Relaxed structures: Pm-3m YbHg(100) on Pnma Sr3GeO(010)

4 cells of YbHg(100) on 1 of Sr3GeO(010), with [001] along [100]; the film is strained by −2.0% and −2.2% in the plane and +3.0% along its normal. The learned potential PET-MAD placed the film on the substrate, for up to three pairs of terminations. DFT then relaxed up to 6 Å on each side of the interface, with the rest of the substrate held and the rest of the film rigid, and the same atoms of each slab alone.

The interface (10 Ge, 16 Hg, 10 O, 30 Sr and 16 Yb atoms), relaxed in r2SCAN+rVV10:
82
Lattice="7.1166 0 0 0 7.1282 0 0 0 56" pbc="T T F"
O 3.639 3.915 7.556
Sr 5.51 5 7.755
Sr 2.041 5.384 7.797
Sr 3.467 2.792 9.584
Sr 7.018 0.613 9.86
Ge 0.242 3.669 9.91
Ge 3.856 6.902 9.87
Sr 5.536 5.107 12.006
Sr 2.006 5.509 11.992
O 0.027 0.052 12.328
O 3.579 3.509 12.4
Sr 5.129 1.579 12.685
Sr 1.606 1.997 12.69
Ge 3.441 0.027 14.884
Ge 6.999 3.537 14.884
Sr 3.603 3.969 14.884
Sr 0.045 6.723 14.884
Sr 5.167 1.61 17.106
Sr 1.608 1.954 17.106
O 0 0 17.401
O 3.558 3.564 17.401
Sr 5.508 5.174 17.696
Sr 1.95 5.518 17.696
Sr 7.072 0.405 19.918
Sr 3.513 3.159 19.918
Ge 0.117 3.591 19.918
Ge 3.675 7.101 19.918
Sr 5.508 5.174 22.141
Sr 1.95 5.518 22.141
O 0 0 22.435
O 3.558 3.564 22.435
Sr 5.167 1.61 22.73
Sr 1.608 1.954 22.73
Ge 3.441 0.027 24.952
Ge 6.999 3.537 24.952
Sr 3.603 3.969 24.952
Sr 0.045 6.723 24.952
Sr 5.251 1.68 27.123
Sr 1.608 1.949 27.115
O 0.002 0.032 27.524
O 3.559 3.516 27.492
Sr 5.441 5.256 27.805
Sr 1.915 5.503 27.825
Ge 0.117 3.581 29.731
Sr 3.509 2.841 29.974
Sr 7.087 0.579 30.183
Ge 3.672 6.876 30.198
Sr 5.44 4.795 31.999
Sr 1.843 4.919 32.018
O 3.603 3.327 32.61
Yb 3.636 1.162 33.246
Yb 0.061 0.191 34.718
Yb 3.622 3.981 34.851
Yb 0.066 3.762 35.22
Hg 2.062 1.807 36.384
Hg 5.179 1.804 36.371
Hg 1.944 5.809 36.621
Hg 5.305 5.803 36.626
Yb 0.065 0.366 38.466
Yb 3.624 3.845 38.468
Yb 0.066 3.89 38.504
Yb 3.625 0.321 38.612
Hg 1.845 2.105 40.357
Hg 5.403 2.105 40.357
Hg 1.845 5.669 40.357
Hg 5.403 5.669 40.357
Yb 0.066 0.323 42.23
Yb 3.624 0.323 42.23
Yb 0.066 3.887 42.23
Yb 3.624 3.887 42.23
Hg 1.847 2.108 44.207
Hg 5.405 2.108 44.207
Hg 1.847 5.672 44.207
Hg 5.405 5.672 44.207
Yb 0.068 0.321 46.141
Yb 3.626 0.321 46.141
Yb 0.068 3.885 46.141
Yb 3.626 3.885 46.141
Hg 1.849 2.102 48.082
Hg 5.407 2.102 48.082
Hg 1.849 5.666 48.082
Hg 5.407 5.666 48.082

The strained slab of Pm-3m YbHg(100) alone (16 Hg and 16 Yb atoms), relaxed in r2SCAN+rVV10:
32
Lattice="7.1166 0 0 0 7.1282 0 0 0 26.88" pbc="T T F"
Yb 0.059 0.303 7.005
Yb 3.617 0.303 7.006
Yb 0.059 3.866 7.007
Yb 3.617 3.866 7.008
Hg 1.838 2.084 8.758
Hg 5.397 2.084 8.757
Hg 1.838 5.649 8.757
Hg 5.397 5.649 8.757
Yb 0.059 0.302 10.664
Yb 3.617 0.302 10.664
Yb 0.059 3.867 10.663
Yb 3.617 3.867 10.663
Hg 1.838 2.084 12.523
Hg 5.396 2.084 12.523
Hg 1.838 5.648 12.523
Hg 5.396 5.648 12.523
Yb 0.059 0.302 14.396
Yb 3.617 0.302 14.396
Yb 0.059 3.866 14.396
Yb 3.617 3.866 14.396
Hg 1.84 2.088 16.373
Hg 5.398 2.088 16.373
Hg 1.84 5.652 16.373
Hg 5.398 5.652 16.373
Yb 0.061 0.301 18.307
Yb 3.619 0.301 18.307
Yb 0.061 3.865 18.307
Yb 3.619 3.865 18.307
Hg 1.842 2.081 20.248
Hg 5.4 2.081 20.248
Hg 1.842 5.645 20.248
Hg 5.4 5.645 20.248

The interface (10 Ge, 16 Hg, 10 O, 30 Sr and 16 Yb atoms), relaxed in r2SCAN+rVV10:
82
Lattice="7.1166 0 0 0 7.1282 0 0 0 53.76" pbc="T T F"
O 3.639 3.915 6.699
Sr 5.51 5 6.897
Sr 2.041 5.384 6.94
Sr 3.467 2.792 8.726
Sr 7.018 0.613 9.002
Ge 3.856 6.902 9.012
Ge 0.242 3.669 9.053
Sr 5.536 5.107 11.149
Sr 2.006 5.509 11.134
O 0.027 0.052 11.47
O 3.579 3.509 11.542
Sr 5.129 1.579 11.828
Sr 1.606 1.997 11.832
Ge 3.441 0.027 14.026
Ge 6.999 3.537 14.026
Sr 3.603 3.969 14.026
Sr 0.045 6.723 14.026
Sr 5.167 1.61 16.249
Sr 1.608 1.954 16.249
O 0 0 16.543
O 3.558 3.564 16.543
Sr 5.508 5.174 16.838
Sr 1.95 5.518 16.838
Sr 7.072 0.405 19.06
Sr 3.513 3.159 19.06
Ge 0.117 3.591 19.06
Ge 3.675 7.101 19.06
Sr 5.508 5.174 21.283
Sr 1.95 5.518 21.283
O 0 0 21.578
O 3.558 3.564 21.578
Sr 5.167 1.61 21.872
Sr 1.608 1.954 21.872
Ge 3.441 0.027 24.095
Ge 6.999 3.537 24.095
Sr 3.603 3.969 24.095
Sr 0.045 6.723 24.095
Sr 5.184 1.634 26.291
Sr 1.623 1.963 26.291
O 3.565 3.535 26.582
O 0.009 0.06 26.658
Sr 5.475 5.204 26.943
Sr 1.935 5.505 26.953
Ge 0.179 3.7 28.995
Ge 3.765 6.931 29.058
Sr 7.046 0.657 29.245
Sr 3.495 2.864 29.241
Sr 5.519 5.069 31.226
Sr 1.974 5.344 31.215
O 3.648 3.82 31.331
Hg 0.238 3.043 33.304
Hg 3.847 0.024 33.361
Hg 3.708 2.996 33.416
Hg 0.141 7.088 33.492
Yb 1.959 5.119 35.176
Yb 5.553 5.115 35.193
Yb 1.984 1.539 35.424
Yb 5.532 1.589 35.436
Hg 0.214 3.399 37.143
Hg 0.193 6.83 37.11
Hg 3.765 6.841 37.141
Hg 3.746 3.405 37.232
Yb 1.979 1.555 39.023
Yb 5.537 1.555 39.023
Yb 1.979 5.12 39.023
Yb 5.537 5.12 39.023
Hg 0.2 3.337 40.896
Hg 3.758 3.337 40.896
Hg 0.2 6.902 40.896
Hg 3.758 6.902 40.896
Yb 1.981 1.554 42.869
Yb 5.54 1.554 42.869
Yb 1.981 5.118 42.869
Yb 5.54 5.118 42.869
Hg 0.202 3.338 44.885
Hg 3.761 3.338 44.885
Hg 0.202 6.902 44.885
Hg 3.761 6.902 44.885
Yb 1.981 1.553 46.765
Yb 5.539 1.553 46.765
Yb 1.981 5.117 46.765
Yb 5.539 5.117 46.765

The strained slab of Pm-3m YbHg(100) alone (16 Hg and 16 Yb atoms), relaxed in r2SCAN+rVV10:
32
Lattice="7.1166 0 0 0 7.1282 0 0 0 26.88" pbc="T T F"
Hg 0.202 3.389 6.874
Hg 3.76 3.389 6.874
Hg 0.202 6.953 6.874
Hg 3.76 6.953 6.874
Yb 1.981 1.607 8.742
Yb 5.539 1.607 8.742
Yb 1.981 5.171 8.742
Yb 5.539 5.171 8.742
Hg 0.202 3.39 10.593
Hg 3.76 3.39 10.593
Hg 0.202 6.954 10.593
Hg 3.76 6.954 10.593
Yb 1.98 1.607 12.496
Yb 5.539 1.607 12.496
Yb 1.98 5.171 12.496
Yb 5.539 5.171 12.496
Hg 0.201 3.389 14.369
Hg 3.759 3.389 14.369
Hg 0.201 6.953 14.369
Hg 3.759 6.953 14.369
Yb 1.983 1.606 16.343
Yb 5.541 1.606 16.343
Yb 1.983 5.17 16.343
Yb 5.541 5.17 16.343
Hg 0.204 3.39 18.358
Hg 3.762 3.39 18.358
Hg 0.204 6.954 18.358
Hg 3.762 6.954 18.358
Yb 1.982 1.605 20.239
Yb 5.54 1.605 20.239
Yb 1.982 5.169 20.239
Yb 5.54 5.169 20.239
